Relaxed structures from a DFT study of Y on Ga's site at the I1 stacking fault on (0001) in GaN (P63mc)

They can include metastable forms and reference structures, such as a clean host or a free molecule. Learned potentials proposed many of the starting structures, and made any amorphous part.

A guest at one site (Ga107N108Y), relaxed in r2SCAN:
216
Lattice="9.551 -5.5143 0 0 11.0286 0 -1.5918 0.9191 23.3344" pbc="T T T"
Ga 7.96 -2.759 -0.002
Ga 1.592 2.757 -0.001
Ga 0.001 5.513 -0.002
N 4.775 -2.757 1.943
N 7.961 -2.759 1.949
N -0.001 0.002 1.949
N 3.184 0.002 1.948
N 6.367 0 1.941
N 4.773 2.755 1.948
N 7.959 2.757 1.943
N 0.002 5.513 1.949
N 3.181 5.513 1.949
N 6.367 5.514 1.941
N 1.591 8.271 1.941
N 1.591 2.757 1.951
Ga 4.777 -0.92 2.58
Ga 7.957 -0.919 2.579
Ga 0.002 1.839 2.593
Ga 3.181 1.839 2.593
Ga 6.368 1.836 2.58
Ga 1.592 4.592 2.593
Ga 4.776 4.596 2.579
Ga 7.957 4.595 2.58
Ga 0 7.354 2.58
Ga 3.183 7.354 2.58
Ga 6.366 7.35 2.58
Ga 1.592 10.108 2.579
N 4.779 -0.921 4.528
N 7.955 -0.917 4.527
N 6.37 1.835 4.528
N 4.779 4.597 4.527
N 7.955 4.593 4.528
N 6.364 7.349 4.529
N 0 7.356 4.529
N 3.183 7.356 4.528
N 1.591 10.105 4.527
N 0.003 1.84 4.55
N 3.18 1.84 4.55
N 1.591 4.591 4.55
Ga 4.775 -2.757 5.17
Ga 7.949 -2.753 5.163
Ga 3.184 -0.011 5.163
Ga 6.366 0 5.174
Ga 1.591 2.757 5.209
Ga 4.785 2.761 5.163
Ga 7.959 2.757 5.17
Ga -0.009 5.52 5.163
Ga 3.192 5.52 5.163
Ga 6.368 5.515 5.174
Ga 1.591 8.27 5.174
Ga -0.001 11.018 5.163
N 4.775 -2.757 7.118
N 7.936 -2.749 7.107
N 3.187 -0.025 7.107
N 6.365 0 7.126
N 4.798 2.765 7.107
N 7.959 2.757 7.118
N -0.02 5.53 7.107
N 3.202 5.53 7.107
N 6.368 5.515 7.126
N 1.591 8.269 7.126
N -0.005 11.004 7.107
N 1.591 2.757 7.198
Ga -0.056 1.806 7.731
Ga 3.239 1.806 7.731
Ga 1.591 4.659 7.731
Ga 4.782 -0.928 7.767
Ga 7.958 -0.919 7.764
Ga 6.378 1.836 7.767
Ga 4.776 4.595 7.764
Ga 7.952 4.587 7.767
Ga -0.004 7.362 7.767
Ga 3.187 7.362 7.767
Ga 6.356 7.35 7.767
Ga 1.591 10.109 7.764
N -0.205 1.72 9.647
N 3.388 1.72 9.647
N 1.591 4.831 9.647
N 4.811 -0.951 9.72
N 1.591 -0.905 9.722
N 7.971 -0.926 9.722
N 6.412 1.823 9.72
N 4.763 4.588 9.722
N 7.923 4.564 9.72
N 6.322 7.337 9.72
N -0.01 7.398 9.72
N 3.193 7.398 9.72
Y 1.591 2.757 10.309
Ga 4.775 -2.758 10.375
Ga 7.895 -2.772 10.359
Ga 3.228 -0.049 10.359
Ga 6.377 -0.006 10.362
Ga 4.839 2.742 10.359
Ga 7.959 2.757 10.375
Ga 6.357 5.508 10.362
Ga -0.02 5.577 10.359
Ga 3.203 5.577 10.359
Ga 1.591 8.283 10.362
Ga -0.045 10.98 10.359
N 4.775 -2.758 12.33
N 7.956 -2.755 12.322
N 3.183 -0.004 12.322
N 6.366 0 12.321
N 4.778 2.759 12.322
N 7.959 2.757 12.33
N -0.004 5.515 12.322
N 3.186 5.515 12.322
N 6.367 5.514 12.321
N 1.591 8.27 12.321
N 0 11.025 12.322
N 1.591 2.757 12.517
Ga 7.96 -4.595 12.967
Ga 6.364 -1.836 12.971
Ga 1.591 0.898 13.014
Ga 4.774 0.919 12.967
Ga 7.956 0.92 12.971
Ga -0.018 3.686 13.014
Ga 3.201 3.686 13.014
Ga 6.369 3.678 12.971
Ga 1.591 6.432 12.967
Ga 4.778 6.434 12.971
Ga 0 9.187 12.971
Ga 3.183 9.187 12.971
N 7.96 -4.595 14.921
N 6.365 -1.838 14.923
N 4.774 0.919 14.922
N 7.957 0.92 14.923
N 6.369 3.677 14.923
N 1.591 6.432 14.921
N 4.777 6.434 14.923
N -0.001 9.188 14.923
N 3.183 9.188 14.923
N 1.591 0.9 14.957
N -0.017 3.685 14.956
N 3.2 3.685 14.957
Ga 4.775 -2.758 15.562
Ga 7.95 -2.759 15.574
Ga 3.189 -0.007 15.574
Ga 6.366 0 15.562
Ga 1.591 2.757 15.552
Ga 4.783 2.755 15.574
Ga 7.959 2.757 15.562
Ga -0.003 5.522 15.574
Ga 3.186 5.522 15.574
Ga 6.368 5.514 15.562
Ga 1.591 8.27 15.562
Ga -0.006 11.022 15.574
N 4.775 -2.758 17.514
N 7.955 -2.76 17.522
N 3.187 -0.002 17.522
N 6.368 -0.001 17.514
N 1.591 2.757 17.511
N 4.779 2.754 17.522
N 7.959 2.757 17.514
N 0 5.518 17.522
N 3.183 5.518 17.522
N 6.366 5.514 17.514
N 1.591 8.272 17.514
N -0.004 11.026 17.522
Ga 6.365 -1.838 18.155
Ga 1.591 0.92 18.15
Ga 4.778 0.917 18.158
Ga 7.958 0.92 18.155
Ga 0 3.675 18.15
Ga 3.182 3.675 18.15
Ga 6.369 3.676 18.155
Ga 1.591 6.435 18.158
Ga 4.776 6.434 18.155
Ga 7.957 6.432 18.158
Ga -0.001 9.188 18.155
Ga 3.184 9.188 18.155
N 7.958 -4.596 20.107
N 6.367 -1.838 20.105
N 1.591 0.919 20.103
N 4.776 0.918 20.108
N 7.958 0.919 20.105
N -0.001 3.676 20.103
N 3.183 3.676 20.103
N 6.368 3.676 20.105
N 1.591 6.433 20.107
N 4.776 6.433 20.106
N 0 9.189 20.106
N 3.183 9.189 20.105
Ga 4.776 -2.757 20.743
Ga 7.959 -2.757 20.742
Ga 0 0 20.742
Ga 3.182 0 20.741
Ga 6.368 -0.001 20.745
Ga 1.591 2.757 20.741
Ga 4.774 2.758 20.741
Ga 7.959 2.756 20.743
Ga -0.001 5.513 20.742
Ga 3.183 5.513 20.742
Ga 6.367 5.514 20.744
Ga 1.592 8.271 20.744
N 4.776 -2.757 22.693
N 7.96 -2.757 22.693
N 0 0.001 22.693
N 3.182 0 22.691
N 6.368 -0.001 22.695
N 1.591 2.757 22.692
N 4.774 2.758 22.691
N 7.959 2.756 22.693
N -0.001 5.513 22.693
N 3.182 5.513 22.693
N 6.368 5.514 22.693
N 1.592 8.27 22.693
Ga 3.183 -1.838 23.328
Ga -1.592 0.92 23.331
Ga 1.592 0.92 23.331
Ga 4.775 0.919 23.326
Ga 3.182 3.675 23.331
Ga 6.367 3.676 23.328
Ga 1.59 6.432 23.331
Ga 4.775 6.433 23.327
Ga 0 9.19 23.327

A guest at one site (Ga107N108Y), relaxed in r2SCAN:
216
Lattice="9.551 -5.5143 0 0 11.0286 0 -1.5918 0.9191 23.3344" pbc="T T T"
Ga 4.776 -2.757 -0.001
Ga 7.96 -2.758 0.002
Ga 0 -0.001 0
Ga 3.184 0 -0.002
Ga 6.367 -0.001 -0.001
Ga 1.593 2.757 0
Ga 4.775 2.757 -0.002
Ga 7.959 2.757 0.002
Ga 0 5.514 0.001
Ga 3.184 5.514 0.002
Ga 6.368 5.514 0.001
Ga 1.591 8.272 -0.002
N 4.776 -2.757 1.949
N 3.184 0 1.949
N 6.368 -0.001 1.949
N 4.775 2.757 1.948
N 1.592 8.272 1.948
N 7.96 -2.758 1.95
N 0 0 1.95
N 1.592 2.757 1.95
N 7.959 2.757 1.951
N 0.001 5.514 1.95
N 3.183 5.514 1.951
N 6.368 5.514 1.95
Ga 6.368 -3.676 2.586
Ga 1.592 -0.919 2.588
Ga 4.776 -0.919 2.587
Ga 7.959 -0.92 2.586
Ga 0.001 1.838 2.588
Ga 3.184 1.838 2.588
Ga 6.367 1.838 2.585
Ga 1.592 4.595 2.588
Ga 4.775 4.594 2.586
Ga 7.96 4.595 2.588
Ga 0.001 7.353 2.586
Ga 3.183 7.353 2.585
N 6.369 -3.676 4.535
N 1.592 -0.919 4.538
N 4.776 -0.92 4.538
N 7.96 -0.92 4.535
N 0.001 1.838 4.539
N 3.184 1.838 4.538
N 6.366 1.838 4.534
N 1.592 4.596 4.539
N 4.775 4.594 4.535
N 7.959 4.595 4.539
N 0.001 7.354 4.535
N 3.183 7.354 4.534
Ga 7.959 -2.757 5.175
Ga 0 0 5.176
Ga 3.184 0 5.176
Ga 6.37 0 5.171
Ga 1.592 2.757 5.176
Ga 4.776 2.757 5.175
Ga 7.958 2.754 5.171
Ga -0.002 5.517 5.171
Ga 3.186 5.517 5.171
Ga 6.364 5.515 5.171
Ga 1.592 8.271 5.175
Ga 4.777 8.268 5.171
N 7.96 -2.758 7.127
N 3.187 -0.002 7.128
N 6.375 0 7.119
N 7.956 2.75 7.119
N 1.592 2.761 7.128
N 4.775 2.757 7.127
N -0.004 5.521 7.119
N 3.188 5.521 7.119
N 6.36 5.515 7.119
N 1.592 8.272 7.127
N 4.779 8.264 7.119
N -0.003 11.027 7.128
Ga 4.789 -0.927 7.745
Ga 1.592 4.611 7.745
Ga 7.946 4.587 7.745
Ga 1.592 -0.919 7.764
Ga 7.964 -0.92 7.766
Ga 0 1.838 7.764
Ga 3.184 1.838 7.764
Ga 6.365 1.834 7.766
Ga 4.771 4.595 7.766
Ga 6.37 7.349 7.766
Ga -0.002 7.356 7.766
Ga 3.186 7.356 7.766
N 1.592 -0.913 9.719
N 4.809 -0.939 9.683
N 7.973 -0.923 9.719
N 0.005 1.835 9.719
N 3.179 1.835 9.719
N 6.358 1.828 9.719
N 1.592 4.634 9.683
N 4.762 4.591 9.719
N 7.926 4.576 9.683
N 6.378 7.343 9.719
N -0.003 7.366 9.719
N 3.187 7.366 9.719
Ga 3.227 -0.025 10.314
Ga 1.592 2.807 10.314
Ga -0.043 11.004 10.314
Ga 4.79 -2.762 10.355
Ga 7.967 -2.762 10.362
Ga 6.379 -0.01 10.355
Ga 4.768 2.753 10.362
Ga 7.945 2.752 10.355
Ga 0.003 5.529 10.355
Ga 3.181 5.529 10.355
Ga 6.356 5.504 10.355
Ga 1.592 8.28 10.362
N 3.368 -0.107 12.237
N 1.592 2.97 12.237
N -0.184 10.922 12.237
N 7.973 -2.765 12.322
N 6.41 -0.019 12.311
N 4.762 2.749 12.322
N 7.922 2.73 12.311
N 6.325 5.496 12.311
N -0.005 5.56 12.311
N 3.189 5.56 12.311
N 4.813 8.244 12.311
N 1.592 8.287 12.322
Ga 6.381 -1.846 12.962
Y 1.592 0.919 12.962
Ga 4.835 0.898 12.952
Ga 7.959 0.919 12.965
Ga -0.011 3.738 12.951
Ga 3.195 3.738 12.951
Ga 6.354 3.668 12.962
Ga 1.592 6.449 12.962
Ga 4.776 6.433 12.965
Ga 7.9 6.412 12.951
Ga -0.048 9.15 12.952
Ga 3.232 9.15 12.952
N 3.188 -1.837 14.915
N 6.37 -1.84 14.917
N 4.776 0.914 14.915
N 7.959 0.919 14.92
N 0.004 3.679 14.915
N 3.18 3.679 14.915
N 6.365 3.674 14.917
N 1.592 6.436 14.917
N 4.776 6.433 14.92
N 7.959 6.429 14.915
N -0.004 9.192 14.915
N 1.592 0.919 15.147
Ga 4.78 -2.759 15.562
Ga 7.963 -2.76 15.556
Ga 3.208 -0.014 15.619
Ga 6.371 -0.003 15.562
Ga 1.592 2.785 15.619
Ga 4.772 2.755 15.556
Ga 7.955 2.755 15.562
Ga 0 5.518 15.562
Ga 3.184 5.518 15.562
Ga 6.364 5.512 15.562
Ga 1.592 8.276 15.556
Ga -0.024 11.014 15.619
N 4.778 -2.759 17.514
N 7.962 -2.759 17.512
N 6.37 -0.001 17.514
N 4.773 2.756 17.512
N 7.957 2.755 17.514
N 0 5.517 17.514
N 3.184 5.517 17.514
N 6.365 5.513 17.514
N 1.592 8.274 17.512
N 3.203 -0.011 17.558
N 1.592 2.779 17.558
N -0.019 11.018 17.558
Ga 1.592 0.919 18.147
Ga 6.369 -1.839 18.153
Ga 4.786 0.921 18.169
Ga 7.959 0.919 18.154
Ga -0.007 3.684 18.169
Ga 3.191 3.684 18.169
Ga 6.366 3.675 18.153
Ga 1.592 6.434 18.153
Ga 4.776 6.433 18.154
Ga 7.949 6.436 18.169
Ga -0.003 9.18 18.169
Ga 3.187 9.18 18.169
N 7.955 -4.593 20.116
N 6.367 -1.838 20.105
N 1.592 0.919 20.106
N 4.78 0.922 20.116
N 7.959 0.919 20.105
N -0.005 3.679 20.116
N 3.188 3.679 20.116
N 6.368 3.676 20.105
N 1.592 6.432 20.105
N 4.776 6.433 20.105
N 0 9.185 20.116
N 3.184 9.185 20.116
Ga 4.778 -2.759 20.748
Ga 0.001 0 20.743
Ga 3.183 0 20.743
Ga 6.37 -0.001 20.748
Ga 1.592 2.756 20.743
Ga 7.957 2.756 20.748
Ga 0 5.516 20.748
Ga 3.184 5.517 20.748
Ga 6.365 5.513 20.748
Ga 7.957 -2.756 20.751
Ga 4.779 2.759 20.751
Ga 1.592 8.268 20.751
N 4.777 -2.758 22.697
N 7.959 -2.757 22.7
N 0 0 22.695
N 3.184 0 22.695
N 6.369 -0.001 22.697
N 1.592 2.757 22.695
N 4.777 2.757 22.7
N 7.958 2.757 22.697
N 0 5.515 22.697
N 3.184 5.516 22.697
N 6.367 5.513 22.697
N 1.592 8.27 22.7

A guest at one site (Ga107N108Y), relaxed in r2SCAN:
216
Lattice="9.551 -5.5143 0 0 11.0286 0 -1.5918 0.9191 23.3344" pbc="T T T"
Ga 3.184 0.003 0
Ga 1.595 2.756 0
Ga 4.773 2.756 0
N 7.956 -2.754 1.936
N 6.371 -0.002 1.933
N 7.962 2.76 1.935
N -0.004 5.516 1.936
N 3.184 5.519 1.934
N 6.372 5.516 1.936
N 1.593 8.267 1.936
N 4.775 8.267 1.935
N -0.004 11.026 1.934
N 3.184 0.004 1.957
N 1.595 2.755 1.957
N 4.772 2.755 1.957
Ga 6.367 -3.676 2.577
Ga 4.784 -0.925 2.57
Ga 7.96 -0.919 2.581
Ga -0.01 1.834 2.57
Ga 3.184 1.838 2.615
Ga 6.377 1.834 2.57
Ga 1.591 4.606 2.57
Ga 4.777 4.606 2.57
Ga 7.959 4.595 2.581
Ga 0 7.352 2.577
Ga 3.184 7.353 2.581
Ga 1.583 10.103 2.57
N 6.367 -3.676 4.525
N 4.795 -0.935 4.514
N 7.96 -0.919 4.534
N -0.023 1.829 4.514
N 6.391 1.829 4.513
N 1.588 4.62 4.514
N 4.78 4.62 4.513
N 7.959 4.595 4.534
N 0 7.352 4.525
N 3.184 7.353 4.534
N 1.573 10.094 4.514
N 3.184 1.838 4.605
Ga 3.184 -0.065 5.138
Ga 1.536 2.79 5.138
Ga 4.832 2.79 5.138
Ga 7.948 -2.755 5.174
Ga 0 0 5.173
Ga 6.367 0 5.173
Ga 7.97 2.759 5.174
Ga -0.007 5.523 5.174
Ga 3.184 5.514 5.173
Ga 6.375 5.523 5.174
Ga 1.588 8.261 5.174
Ga 4.779 8.261 5.174
N 7.913 -2.741 7.126
N 3.184 -0.238 7.052
N 0.015 0.009 7.132
N 6.352 0.009 7.132
N 8.006 2.773 7.126
N 1.386 2.876 7.052
N 4.981 2.876 7.052
N -0.037 5.547 7.126
N 3.184 5.496 7.132
N 6.405 5.546 7.126
N 1.583 8.223 7.126
N 4.785 8.223 7.126
Y 3.184 1.838 7.709
Ga 6.367 -3.676 7.784
Ga 4.791 -0.985 7.768
Ga 7.947 -0.912 7.77
Ga -0.064 1.858 7.768
Ga 6.432 1.858 7.768
Ga 1.543 4.641 7.768
Ga 4.825 4.641 7.768
Ga 7.971 4.602 7.77
Ga 3.184 7.339 7.77
Ga 0 7.352 7.784
Ga 1.577 10.044 7.768
N 6.367 -3.676 9.738
N 4.773 -0.924 9.729
N 7.956 -0.917 9.726
N -0.003 1.842 9.729
N 6.37 1.842 9.729
N 1.587 4.596 9.729
N 4.781 4.596 9.729
N 7.962 4.597 9.726
N 3.184 7.349 9.726
N 0 7.352 9.738
N 1.594 10.105 9.729
N 3.184 1.838 9.91
Ga 7.956 -2.752 10.374
Ga 0.003 0.002 10.365
Ga 3.184 -0.019 10.417
Ga 6.364 0.002 10.365
Ga 1.576 2.766 10.417
Ga 4.792 2.766 10.417
Ga 7.963 2.762 10.374
Ga -0.006 5.515 10.374
Ga 3.184 5.51 10.365
Ga 6.373 5.515 10.374
Ga 1.594 8.266 10.374
Ga 4.773 8.266 10.374
N 7.956 -2.753 12.328
N 0.003 0.002 12.322
N 6.364 0.002 12.322
N 7.962 2.761 12.328
N -0.005 5.515 12.328
N 3.184 5.511 12.322
N 6.372 5.515 12.328
N 1.594 8.267 12.328
N 4.774 8.267 12.328
N 3.184 -0.018 12.363
N 1.576 2.766 12.363
N 4.791 2.766 12.363
Ga 7.962 -4.592 12.967
Ga 6.363 -1.837 12.968
Ga 1.592 0.919 12.978
Ga 4.776 0.919 12.978
Ga 7.956 0.922 12.968
Ga -0.012 3.683 12.985
Ga 3.184 3.676 12.978
Ga 6.379 3.683 12.985
Ga 1.591 6.429 12.967
Ga 4.777 6.429 12.968
Ga 0.004 9.192 12.968
Ga 3.184 9.177 12.985
N 7.96 -4.594 14.92
N 6.366 -1.838 14.92
N 1.591 0.919 14.928
N 4.776 0.919 14.928
N 7.958 0.92 14.92
N -0.005 3.679 14.932
N 3.184 3.677 14.928
N 6.373 3.679 14.932
N 1.591 6.431 14.92
N 4.776 6.431 14.92
N 0.002 9.191 14.92
N 3.184 9.184 14.932
Ga 7.956 -2.757 15.562
Ga 0 0 15.561
Ga 3.184 -0.002 15.561
Ga 6.368 0 15.561
Ga 1.59 2.758 15.561
Ga 4.777 2.758 15.561
Ga 7.962 2.757 15.562
Ga -0.002 5.517 15.562
Ga 3.184 5.515 15.561
Ga 6.369 5.517 15.562
Ga 1.59 8.268 15.562
Ga 4.777 8.269 15.562
N 4.777 -2.758 17.512
N 7.959 -2.758 17.512
N -0.001 0 17.512
N 3.183 0 17.512
N 6.368 0 17.512
N 1.591 2.757 17.512
N 4.776 2.757 17.512
N 7.96 2.757 17.512
N 0 5.515 17.512
N 3.183 5.515 17.512
N 6.368 5.516 17.513
N 1.591 8.27 17.513
Ga 3.184 -1.838 18.148
Ga 6.368 -1.839 18.15
Ga 1.592 0.919 18.149
Ga 4.775 0.919 18.149
Ga 7.96 0.919 18.15
Ga 0 3.676 18.149
Ga 3.183 3.676 18.149
Ga 6.368 3.676 18.148
Ga 4.775 6.433 18.15
Ga 0 9.191 18.15
Ga 7.96 -4.595 18.151
Ga 1.592 6.433 18.151
N 7.96 -4.595 20.101
N 3.184 -1.837 20.098
N 6.368 -1.839 20.099
N 1.592 0.92 20.1
N 4.775 0.92 20.1
N 7.96 0.919 20.099
N 0.001 3.676 20.1
N 3.183 3.676 20.1
N 6.367 3.676 20.098
N 1.592 6.432 20.101
N 4.775 6.433 20.099
N 0 9.192 20.099
Ga 4.775 -2.757 20.735
Ga 7.961 -2.756 20.739
Ga 0.002 0.001 20.739
Ga 3.182 0 20.738
Ga 6.367 0 20.734
Ga 1.592 2.757 20.74
Ga 4.775 2.758 20.738
Ga 7.959 2.757 20.735
Ga 0 5.513 20.739
Ga 3.184 5.513 20.739
Ga 6.368 5.514 20.734
Ga 1.592 8.271 20.734
N 4.776 -2.757 22.684
N 7.961 -2.755 22.69
N 0.003 0.001 22.69
N 3.181 0.001 22.69
N 6.367 0 22.682
N 1.592 2.757 22.692
N 4.774 2.759 22.69
N 7.959 2.757 22.684
N 0 5.512 22.69
N 3.184 5.512 22.69
N 6.368 5.514 22.682
N 1.592 8.271 22.682
Ga 6.366 -1.836 23.321
Ga 4.777 0.918 23.32
Ga 7.957 0.919 23.321
Ga 6.369 3.678 23.321
Ga 1.592 6.435 23.321
Ga 4.778 6.434 23.321
Ga 7.958 6.433 23.321
Ga 0.001 9.189 23.321
Ga 3.183 9.189 23.321

A guest at one site (Ga107N108Y), relaxed in r2SCAN:
216
Lattice="9.551 -5.5143 0 0 11.0286 0 -1.5918 0.9191 23.3344" pbc="T T T"
Ga 7.958 -2.757 0.005
Ga 3.184 0.001 0
Ga 6.37 -0.002 0.008
Ga 1.593 2.756 0.001
Ga 4.775 2.756 0
Ga 7.961 2.758 0.005
Ga -0.001 5.515 0.005
Ga 3.184 5.516 0.008
Ga 6.369 5.515 0.005
Ga 9.549 5.513 0.008
Ga 1.592 8.269 0.005
Ga 4.776 8.269 0.005
N 7.959 -2.757 1.955
N 0 0 1.957
N 3.184 0 1.953
N 6.369 -0.001 1.958
N 1.592 2.757 1.953
N 4.776 2.757 1.953
N 7.961 2.757 1.955
N 0 5.514 1.955
N 3.184 5.514 1.957
N 6.369 5.514 1.956
N 1.592 8.27 1.956
N 4.776 8.27 1.955
Ga 6.368 -3.676 2.593
Ga 1.593 -0.919 2.592
Ga 4.775 -0.919 2.591
Ga 7.96 -0.92 2.595
Ga 0.001 1.838 2.592
Ga 3.184 1.838 2.591
Ga 6.367 1.839 2.591
Ga 1.592 4.594 2.592
Ga 4.776 4.594 2.592
Ga 7.96 4.595 2.594
Ga 0.001 7.352 2.593
Ga 3.184 7.352 2.594
N 6.369 -3.676 4.543
N 1.592 -0.918 4.543
N 4.775 -0.919 4.542
N 7.961 -0.92 4.545
N 0.001 1.838 4.543
N 3.184 1.838 4.542
N 6.367 1.838 4.542
N 1.592 4.594 4.543
N 4.775 4.594 4.543
N 7.96 4.595 4.543
N 0.001 7.351 4.543
N 3.184 7.351 4.543
Ga 4.776 -2.757 5.178
Ga 7.961 -2.758 5.183
Ga 0.001 0.001 5.182
Ga 3.184 0.001 5.181
Ga 6.368 0 5.177
Ga 1.592 2.757 5.182
Ga 4.775 2.756 5.181
Ga 7.959 2.757 5.178
Ga 0.002 5.513 5.183
Ga 3.183 5.513 5.182
Ga 6.367 5.514 5.178
Ga 1.592 8.272 5.178
N 4.776 -2.757 7.126
N 7.961 -2.759 7.134
N 0 0.002 7.133
N 3.185 0.002 7.133
N 6.369 -0.001 7.126
N 1.592 2.757 7.133
N 4.774 2.755 7.133
N 7.96 2.757 7.126
N 0.003 5.513 7.134
N 3.182 5.513 7.133
N 6.366 5.513 7.127
N 1.592 8.273 7.126
Ga 1.592 -0.919 7.768
Ga 4.779 -0.92 7.764
Ga 7.959 -0.919 7.768
Ga 0.004 1.839 7.776
Ga 3.181 1.839 7.776
Ga 6.37 1.836 7.764
Ga 1.592 4.591 7.776
Ga 4.776 4.595 7.768
Ga 7.957 4.594 7.764
Ga 6.366 7.35 7.764
Ga 0.001 7.355 7.764
Ga 3.183 7.355 7.764
N 1.592 -0.919 9.718
N 4.782 -0.921 9.712
N 7.96 -0.92 9.718
N 0.005 1.84 9.731
N 3.18 1.84 9.731
N 6.373 1.833 9.712
N 1.592 4.59 9.731
N 4.776 4.595 9.718
N 7.953 4.593 9.712
N 6.363 7.347 9.712
N 0.002 7.359 9.712
N 3.183 7.359 9.712
Ga 7.951 -2.761 10.346
Ga 3.192 -0.006 10.346
Ga 4.785 2.753 10.346
Ga -0.001 5.523 10.346
Ga 3.186 5.523 10.346
Ga -0.007 11.022 10.346
Ga 4.776 -2.757 10.352
Ga 6.37 -0.001 10.357
Ga 1.592 2.757 10.39
Ga 7.96 2.757 10.352
Ga 6.366 5.513 10.357
Ga 1.592 8.273 10.357
N 4.776 -2.757 12.302
N 7.937 -2.765 12.292
N 3.202 -0.016 12.292
N 6.367 0 12.312
N 4.799 2.75 12.292
N 7.96 2.757 12.302
N -0.005 5.538 12.292
N 3.189 5.538 12.292
N 6.368 5.514 12.312
N 1.592 8.271 12.312
N -0.017 11.012 12.292
N 1.592 2.757 12.382
Ga 1.592 0.855 12.92
Ga -0.055 3.708 12.92
Ga 3.24 3.708 12.92
Ga 7.961 -4.595 12.953
Ga 6.357 -1.836 12.955
Ga 4.775 0.919 12.953
Ga 7.952 0.927 12.955
Ga 6.379 3.678 12.955
Ga 1.592 6.432 12.953
Ga 4.784 6.441 12.955
Ga -0.003 9.179 12.955
Ga 3.188 9.179 12.955
N 1.592 0.682 14.834
N -0.205 3.794 14.834
N 3.389 3.794 14.834
N 7.975 -4.587 14.912
N 6.321 -1.822 14.907
N 4.761 0.928 14.912
N 7.922 0.951 14.907
N 6.414 3.692 14.907
N 1.592 6.415 14.912
N 4.813 6.465 14.907
N -0.009 9.142 14.907
N 3.193 9.142 14.907
Ga 7.895 -2.738 15.548
Ga 3.2 -0.066 15.548
Y 1.592 2.757 15.496
Ga 4.841 2.776 15.548
Ga -0.048 5.56 15.548
Ga 3.233 5.56 15.548
Ga -0.015 10.963 15.548
Ga 4.776 -2.757 15.564
Ga 6.356 0.007 15.551
Ga 7.96 2.757 15.564
Ga 6.38 5.521 15.551
Ga 1.592 8.257 15.551
N 4.776 -2.757 17.517
N 7.956 -2.754 17.509
N 3.183 -0.005 17.509
N 6.365 0.001 17.508
N 4.779 2.76 17.509
N 7.96 2.757 17.517
N -0.004 5.515 17.509
N 3.189 5.515 17.509
N 6.37 5.515 17.508
N 1.592 8.268 17.508
N 0.002 11.024 17.509
N 1.592 2.757 17.697
Ga 7.962 -4.594 18.149
Ga 4.773 0.92 18.149
Ga 1.592 6.43 18.149
Ga 6.364 -1.835 18.156
Ga 1.592 0.898 18.198
Ga 7.955 0.92 18.156
Ga -0.018 3.686 18.198
Ga 3.202 3.686 18.198
Ga 6.371 3.679 18.156
Ga 4.781 6.435 18.156
Ga 0.001 9.185 18.156
Ga 3.183 9.185 18.156
N 7.961 -4.595 20.105
N 6.366 -1.837 20.107
N 1.592 0.9 20.141
N 4.774 0.92 20.105
N 7.957 0.92 20.107
N -0.015 3.685 20.141
N 3.2 3.685 20.141
N 6.37 3.677 20.107
N 1.592 6.431 20.105
N 4.778 6.434 20.107
N 0 9.188 20.107
N 3.184 9.188 20.107
Ga 4.776 -2.757 20.746
Ga 6.366 0.001 20.746
Ga 1.592 2.757 20.738
Ga 7.96 2.757 20.746
Ga 6.369 5.515 20.746
Ga 1.592 8.269 20.746
Ga 7.951 -2.759 20.758
Ga 3.19 -0.007 20.758
Ga 4.784 2.755 20.758
Ga -0.002 5.522 20.758
Ga 3.187 5.522 20.758
Ga -0.005 11.022 20.758
N 4.776 -2.757 22.698
N 7.956 -2.76 22.706
N 3.188 -0.002 22.706
N 6.368 -0.001 22.698
N 1.592 2.757 22.696
N 4.78 2.755 22.706
N 7.96 2.757 22.698
N 0.001 5.518 22.706
N 3.184 5.518 22.706
N 6.367 5.514 22.698
N 1.592 8.272 22.698
N -0.003 11.026 22.706
